Relaxed point defects in Ta2N (P-31m)

Each is one defect in a periodic cell, named by the atoms that it adds and removes. Nearby atoms may have rearranged, and its site needn't be the most stable one. Unless it was free, the lattice is the bulk crystal's, which may come from another functional.

One interstitial H atom (HN18Ta36), relaxed in r2SCAN with the lattice free:
55
Lattice="0 9.1556 0 7.929 -4.5778 0 0 0 -9.888" pbc="T T T"
N 0.008 9.139 -9.882
Ta 7.054 -3.064 -8.683
Ta 4.413 -1.543 -8.682
Ta 1.775 -0.016 -8.683
Ta 7.057 -0.016 -8.682
Ta 4.413 1.51 -8.682
Ta 1.77 3.036 -8.68
Ta 7.054 3.031 -8.683
Ta 4.413 4.562 -8.68
Ta 1.77 6.088 -8.68
N 2.651 1.51 -7.43
N 0.008 3.036 -7.43
N 5.294 3.036 -7.43
N 0.008 6.088 -7.43
N 5.294 6.087 -7.43
N 2.651 7.614 -7.43
Ta 6.175 -1.542 -6.181
Ta 3.532 -0.016 -6.181
Ta 0.892 1.514 -6.178
Ta 6.175 1.51 -6.181
Ta 3.532 3.035 -6.178
Ta 0.888 4.562 -6.178
Ta 6.17 4.562 -6.178
Ta 3.532 6.088 -6.178
Ta 0.892 7.609 -6.178
N 5.294 -0.016 -4.957
N 2.651 4.562 -4.955
N 0.008 9.139 -4.979
Ta 7.055 -3.066 -3.745
Ta 4.413 -1.542 -3.74
Ta 1.773 -0.016 -3.745
Ta 7.056 -0.016 -3.74
Ta 4.413 1.509 -3.74
Ta 1.769 3.035 -3.745
Ta 7.055 3.033 -3.745
Ta 4.414 4.562 -3.745
Ta 1.769 6.089 -3.745
N 2.652 1.51 -2.486
N 0.008 3.037 -2.486
N 5.293 3.035 -2.486
N 0.008 6.087 -2.486
N 5.293 6.088 -2.486
N 2.652 7.613 -2.486
H 0.008 9.139 -2.486
Ta 6.176 -1.543 -1.228
Ta 3.531 -0.016 -1.228
Ta 0.891 1.512 -1.228
Ta 6.176 1.511 -1.228
Ta 3.532 3.036 -1.233
Ta 0.89 4.562 -1.233
Ta 6.172 4.562 -1.228
Ta 3.532 6.087 -1.233
Ta 0.891 7.611 -1.228
N 5.294 -0.016 -0.018
N 2.651 4.562 -0.016
